Relaxed structures: P4/nmm SrTiN2(001) on I4/mmm Rb2HgO2(101)

6 cells of SrTiN2(001) on 3 of Rb2HgO2(101), with [010] along [1-1-1]; the film is strained by +3.3% and −2.3% in the plane and −0.1% along its normal. The learned potential PET-MAD placed the film on the substrate, for up to three pairs of terminations. DFT then relaxed up to 6 Å on each side of the interface, with the rest of the substrate held and the rest of the film rigid, and the same atoms of each slab alone.

The interface (15 Hg, 72 N, 30 O, 30 Rb, 36 Sr and 36 Ti atoms), relaxed in r2SCAN+rVV10:
219
Lattice="2.0436 7.4183 0 -12.2615 0 0 0 0 56" pbc="T T F"
Rb -8.18 0.159 7.422
Rb -4.092 0.159 7.422
Rb -0.005 0.159 7.422
O -8.172 2.613 8.351
O -4.085 2.613 8.351
O 0.002 2.613 8.351
Hg -8.175 4.538 8.63
Hg -4.087 4.538 8.63
Hg 0 4.538 8.63
O -8.181 6.493 8.987
O -4.094 6.493 8.987
O -0.007 6.493 8.987
Rb -10.219 1.712 10.046
Rb -6.132 1.712 10.046
Rb -2.045 1.712 10.046
Rb -10.219 6.256 11.268
Rb -6.132 6.256 11.268
Rb -2.045 6.256 11.268
O -8.177 1.475 12.12
O -4.09 1.475 12.12
O -0.003 1.475 12.12
Hg -8.174 3.378 12.616
Hg -4.087 3.378 12.616
Hg 0 3.378 12.616
O -8.174 5.285 13.162
O -4.087 5.285 13.162
O 0 5.285 13.162
Rb -10.218 0.521 13.923
Rb -6.131 0.521 13.923
Rb -2.044 0.521 13.923
Rb -10.218 5.109 15.238
Rb -6.131 5.109 15.238
Rb -2.044 5.109 15.238
O -8.174 0.345 15.998
O -4.087 0.345 15.998
O 0 0.345 15.998
Hg -8.174 2.252 16.545
Hg -4.087 2.252 16.545
Hg 0 2.252 16.545
O -8.174 4.159 17.091
O -4.087 4.159 17.091
O 0 4.159 17.091
Rb -8.174 6.813 17.852
Rb -4.087 6.813 17.852
Rb 0 6.813 17.852
Rb -10.218 3.983 19.167
Rb -6.131 3.983 19.167
Rb -2.044 3.983 19.167
O -10.218 6.637 19.927
O -6.131 6.637 19.927
O -2.044 6.637 19.927
Hg -8.174 1.126 20.474
Hg -4.087 1.126 20.474
Hg 0 1.126 20.474
O 0.049 3.017 21.028
O -8.151 2.997 21.057
O -4.057 3.003 21.073
Rb -8.244 5.63 21.772
Rb -4.104 5.721 21.799
Rb 0.019 5.767 21.838
Rb -1.948 2.862 22.966
Rb -10.176 2.675 23.119
Rb -6.1 2.604 23.214
O -6.344 5.243 23.768
O -2.025 6.061 23.925
O -10.314 5.452 23.982
Hg -6.27 7.117 24.398
Hg -10.095 7.324 24.609
Hg -3.68 0.435 24.68
O -8.028 1.502 25.093
O 0.39 1.783 25.14
O -3.344 2.299 25.234
Rb -0.252 4.405 25.324
Rb -4.049 4.853 25.332
Rb -8.384 4.181 25.474
Sr -7.759 0.708 27.654
Sr -11.463 1.655 27.653
Sr -2.938 2.649 27.736
N -1.584 0.401 28.1
N -5.368 1.716 28.121
N -9.096 3.021 28.09
N -0.598 4.189 28.079
N -4.312 5.449 28.086
N -8.051 6.64 28.054
Sr -1.95 6.615 28.108
Sr -6.622 4.232 28.222
Sr -10.453 5.466 28.163
Ti -1.573 0.474 29.911
Ti -5.345 1.707 29.919
Ti -9.104 2.951 29.903
Ti -0.587 4.151 29.899
Ti -4.304 5.438 29.908
Ti -8.038 6.693 29.88
N -3.457 1.091 30.495
N -7.219 2.343 30.523
N -10.96 3.576 30.529
N -2.434 4.815 30.535
N -6.188 6.034 30.513
N -9.924 7.268 30.507
N -9.591 1.097 30.636
N -4.84 3.582 30.621
N -8.571 4.817 30.59
N -0.047 6.032 30.593
N -1.083 2.327 30.652
N -3.789 7.271 30.658
Ti -7.717 0.478 31.22
Ti -11.466 1.714 31.221
Ti -2.959 2.953 31.22
Ti -6.703 4.19 31.248
Ti -10.44 5.422 31.24
Ti -1.922 6.659 31.242
N -7.719 0.477 33.051
N -11.465 1.714 33.051
N -2.95 2.95 33.051
N -6.697 4.187 33.051
N -10.444 5.423 33.051
N -1.928 6.659 33.051
Sr -1.59 0.48 33.154
Sr -5.336 1.717 33.154
Sr -9.083 2.953 33.154
Sr -0.568 4.189 33.154
Sr -4.314 5.426 33.154
Sr -8.061 6.662 33.154
Sr -7.721 0.481 35.648
Sr -11.468 1.717 35.648
Sr -2.953 2.954 35.648
Sr -6.699 4.19 35.648
Sr -10.446 5.426 35.648
Sr -1.931 6.663 35.648
N -1.588 0.478 35.752
N -5.335 1.714 35.752
N -9.082 2.95 35.752
N -0.567 4.187 35.752
N -4.313 5.423 35.752
N -8.06 6.66 35.752
Ti -1.589 0.478 37.579
Ti -5.335 1.714 37.579
Ti -9.082 2.951 37.579
Ti -0.567 4.187 37.579
Ti -4.313 5.423 37.579
Ti -8.06 6.66 37.579
N -3.462 1.096 38.191
N -7.208 2.332 38.191
N -10.955 3.569 38.191
N -2.44 4.805 38.191
N -6.187 6.042 38.191
N -9.933 7.278 38.191
N -9.592 1.096 38.297
N -1.077 2.332 38.297
N -4.824 3.569 38.297
N -8.57 4.805 38.297
N -0.055 6.042 38.297
N -3.802 7.278 38.297
Ti -7.72 0.478 38.908
Ti -11.466 1.714 38.908
Ti -2.951 2.951 38.908
Ti -6.698 4.187 38.908
Ti -10.444 5.424 38.908
Ti -1.929 6.66 38.908
N -7.719 0.477 40.736
N -11.465 1.714 40.736
N -2.95 2.95 40.736
N -6.697 4.187 40.736
N -10.444 5.423 40.736
N -1.928 6.659 40.736
Sr -1.59 0.48 40.839
Sr -5.336 1.717 40.839
Sr -9.083 2.953 40.839
Sr -0.568 4.189 40.839
Sr -4.314 5.426 40.839
Sr -8.061 6.662 40.839
Sr -7.721 0.481 43.332
Sr -11.468 1.717 43.332
Sr -2.953 2.954 43.332
Sr -6.699 4.19 43.332
Sr -10.446 5.426 43.332
Sr -1.931 6.663 43.332
N -1.588 0.478 43.436
N -5.335 1.714 43.436
N -9.082 2.95 43.436
N -0.567 4.187 43.436
N -4.313 5.423 43.436
N -8.06 6.66 43.436
Ti -1.588 0.48 45.263
Ti -5.335 1.716 45.263
Ti -9.081 2.952 45.263
Ti -0.566 4.189 45.263
Ti -4.313 5.425 45.263
Ti -8.06 6.662 45.263
N -3.465 1.097 45.85
N -7.211 2.334 45.85
N -10.958 3.57 45.85
N -2.443 4.807 45.85
N -6.189 6.043 45.85
N -9.936 7.279 45.85
N -9.594 1.097 45.986
N -1.079 2.334 45.986
N -4.825 3.57 45.986
N -8.572 4.807 45.986
N -0.057 6.043 45.986
N -3.804 7.279 45.986
Ti -7.72 0.48 46.576
Ti -11.466 1.716 46.576
Ti -2.951 2.953 46.576
Ti -6.698 4.189 46.576
Ti -10.444 5.425 46.576
Ti -1.93 6.662 46.576
N -7.718 0.475 48.391
N -11.465 1.711 48.391
N -2.95 2.948 48.391
N -6.697 4.184 48.391
N -10.443 5.42 48.391
N -1.928 6.657 48.391
Sr -1.589 0.487 48.543
Sr -5.336 1.723 48.543
Sr -9.082 2.96 48.543
Sr -0.567 4.196 48.543
Sr -4.314 5.433 48.543
Sr -8.06 6.669 48.543

The strained slab of P4/nmm SrTiN2(001) alone (72 N, 36 Sr and 36 Ti atoms), relaxed in r2SCAN+rVV10:
144
Lattice="2.0436 7.4183 0 -12.2615 0 0 0 0 34.56" pbc="T T F"
Sr -7.704 0.489 7.015
Sr -11.452 1.723 7.015
Sr -2.936 2.961 7.015
Sr -6.682 4.198 7.016
Sr -10.428 5.431 7.016
Sr -1.913 6.669 7.015
N -1.569 0.478 7.134
N -5.315 1.714 7.134
N -9.062 2.951 7.134
N -0.547 4.186 7.134
N -4.293 5.423 7.134
N -8.04 6.659 7.134
Ti -1.57 0.479 8.944
Ti -5.316 1.716 8.944
Ti -9.063 2.952 8.944
Ti -0.548 4.189 8.944
Ti -4.294 5.425 8.944
Ti -8.041 6.662 8.944
N -3.443 1.097 9.554
N -7.19 2.333 9.553
N -10.936 3.57 9.554
N -2.421 4.806 9.553
N -6.168 6.042 9.554
N -9.914 7.279 9.554
N -9.573 1.097 9.658
N -1.058 2.333 9.659
N -4.805 3.57 9.659
N -8.552 4.806 9.658
N -0.037 6.043 9.659
N -3.783 7.279 9.659
Ti -7.7 0.479 10.27
Ti -11.447 1.715 10.27
Ti -2.932 2.951 10.27
Ti -6.678 4.188 10.27
Ti -10.425 5.424 10.27
Ti -1.91 6.661 10.27
N -7.7 0.478 12.089
N -11.446 1.714 12.089
N -2.932 2.951 12.089
N -6.678 4.187 12.089
N -10.425 5.424 12.089
N -1.91 6.66 12.089
Sr -1.571 0.481 12.192
Sr -5.317 1.717 12.192
Sr -9.064 2.954 12.192
Sr -0.549 4.19 12.192
Sr -4.296 5.426 12.192
Sr -8.042 6.663 12.192
Sr -7.702 0.481 14.685
Sr -11.449 1.718 14.685
Sr -2.934 2.954 14.685
Sr -6.68 4.191 14.685
Sr -10.427 5.427 14.685
Sr -1.912 6.663 14.685
N -1.57 0.478 14.789
N -5.316 1.715 14.789
N -9.063 2.951 14.789
N -0.548 4.187 14.789
N -4.295 5.424 14.789
N -8.041 6.66 14.789
Ti -1.57 0.478 16.617
Ti -5.316 1.715 16.617
Ti -9.063 2.951 16.617
Ti -0.548 4.188 16.617
Ti -4.295 5.424 16.617
Ti -8.041 6.66 16.617
N -3.443 1.097 17.229
N -7.189 2.333 17.229
N -10.936 3.569 17.229
N -2.421 4.806 17.229
N -6.168 6.042 17.229
N -9.914 7.279 17.229
N -9.573 1.097 17.335
N -1.058 2.333 17.335
N -4.805 3.569 17.335
N -8.552 4.806 17.335
N -0.037 6.042 17.335
N -3.783 7.279 17.335
Ti -7.701 0.479 17.945
Ti -11.447 1.715 17.945
Ti -2.933 2.951 17.945
Ti -6.679 4.188 17.945
Ti -10.426 5.424 17.945
Ti -1.911 6.661 17.945
N -7.7 0.478 19.773
N -11.446 1.714 19.773
N -2.932 2.951 19.773
N -6.678 4.187 19.773
N -10.425 5.424 19.773
N -1.91 6.66 19.773
Sr -1.571 0.481 19.877
Sr -5.317 1.717 19.877
Sr -9.064 2.954 19.877
Sr -0.549 4.19 19.877
Sr -4.296 5.426 19.877
Sr -8.042 6.663 19.877
Sr -7.702 0.481 22.37
Sr -11.449 1.718 22.37
Sr -2.934 2.954 22.37
Sr -6.68 4.191 22.37
Sr -10.427 5.427 22.37
Sr -1.912 6.663 22.37
N -1.57 0.478 22.473
N -5.316 1.715 22.473
N -9.063 2.951 22.473
N -0.548 4.187 22.473
N -4.295 5.424 22.473
N -8.041 6.66 22.473
Ti -1.569 0.48 24.3
Ti -5.316 1.717 24.3
Ti -9.062 2.953 24.3
Ti -0.548 4.189 24.3
Ti -4.294 5.426 24.3
Ti -8.041 6.662 24.3
N -3.446 1.098 24.888
N -7.192 2.334 24.888
N -10.939 3.571 24.888
N -2.424 4.807 24.888
N -6.171 6.044 24.888
N -9.917 7.28 24.888
N -9.575 1.098 25.024
N -1.06 2.334 25.024
N -4.807 3.571 25.024
N -8.553 4.807 25.024
N -0.038 6.044 25.024
N -3.785 7.28 25.024
Ti -7.701 0.48 25.614
Ti -11.447 1.717 25.614
Ti -2.933 2.953 25.614
Ti -6.679 4.189 25.614
Ti -10.426 5.426 25.614
Ti -1.911 6.662 25.614
N -7.7 0.475 27.428
N -11.446 1.712 27.428
N -2.931 2.948 27.428
N -6.678 4.185 27.428
N -10.425 5.421 27.428
N -1.909 6.657 27.428
Sr -1.57 0.487 27.581
Sr -5.317 1.724 27.581
Sr -9.063 2.96 27.581
Sr -0.548 4.197 27.581
Sr -4.295 5.433 27.581
Sr -8.042 6.67 27.581
